Relaxed point defects in Zr5CN4 (R-3m)

Each is one defect in a periodic cell, named by the atoms that it adds and removes. Nearby atoms may have rearranged, and its site needn't be the most stable one. Unless it was free, the lattice is the bulk crystal's, which may come from another functional.

One interstitial Fe atom (C7FeN28Zr35), relaxed in PBEsol with the lattice free:
71
Lattice="-8.1239 -2.8142 0 14.6229 -2.8142 0 24.3716 -4.6903 13.3392" pbc="T T T"
Zr -4.873 -2.814 0.019
Zr 4.877 -2.815 0.022
Zr 8.129 -2.815 0.019
Zr 11.376 -2.817 0.019
N 4.887 -4.668 1.309
N 8.124 -4.662 1.317
N 11.353 -4.709 1.317
N 0.003 -1.877 1.284
N 3.268 -1.897 1.309
N 6.477 -1.881 1.309
N 9.779 -1.889 1.317
Zr 0.004 -3.825 2.539
Zr 12.939 -3.718 2.539
Zr 16.312 -3.717 2.539
Zr 3.253 -3.758 2.643
Zr 6.506 -3.75 2.643
Zr 4.873 -0.938 2.643
Zr 9.752 -3.753 2.652
N 12.911 -5.678 3.859
N 16.338 -5.683 3.859
N 6.505 -5.527 3.859
N 9.752 -5.63 3.964
N 4.877 -2.815 3.974
N 8.127 -2.816 3.964
N 11.376 -2.815 3.964
Zr 14.626 -4.691 4.622
Zr 16.257 -7.506 5.368
Zr 4.889 -4.702 5.378
Zr 8.124 -4.686 5.368
Zr 11.373 -4.697 5.368
Zr 17.861 -4.696 5.378
Zr 21.128 -4.676 5.378
C 17.883 -6.574 6.695
C 21.127 -6.558 6.695
Fe 14.626 -4.691 6.671
C 9.752 -3.753 6.682
C 19.491 -3.756 6.695
C 14.626 -6.577 6.776
C 12.993 -3.749 6.776
C 16.259 -3.748 6.776
Zr 9.726 -5.635 8.028
Zr 22.758 -5.605 8.028
Zr 26.017 -5.649 8.028
Zr 19.5 -5.629 8.051
Zr 21.13 -8.335 8.156
Zr 12.905 -5.679 8.156
Zr 16.342 -5.688 8.156
N 19.488 -7.495 9.446
N 17.89 -4.686 9.446
N 21.122 -4.707 9.446
N 22.761 -7.484 9.451
N 25.975 -7.507 9.451
N 14.626 -4.691 9.5
N 24.388 -4.712 9.451
Zr 14.611 -6.564 10.737
Zr 17.891 -6.583 10.736
Zr 24.375 -6.568 10.721
Zr 27.635 -6.556 10.737
Zr 30.878 -6.582 10.737
Zr 34.102 -6.573 10.736
Zr 21.131 -6.546 10.736
N 21.131 -8.443 12.033
N 24.367 -8.44 12.029
N 27.621 -8.439 12.033
N 30.872 -8.449 12.033
N 19.5 -5.629 12.034
N 22.757 -5.625 12.029
N 26 -5.638 12.029
Zr 16.26 -7.504 13.337
Zr 22.744 -7.499 13.337
Zr 25.997 -7.514 13.337
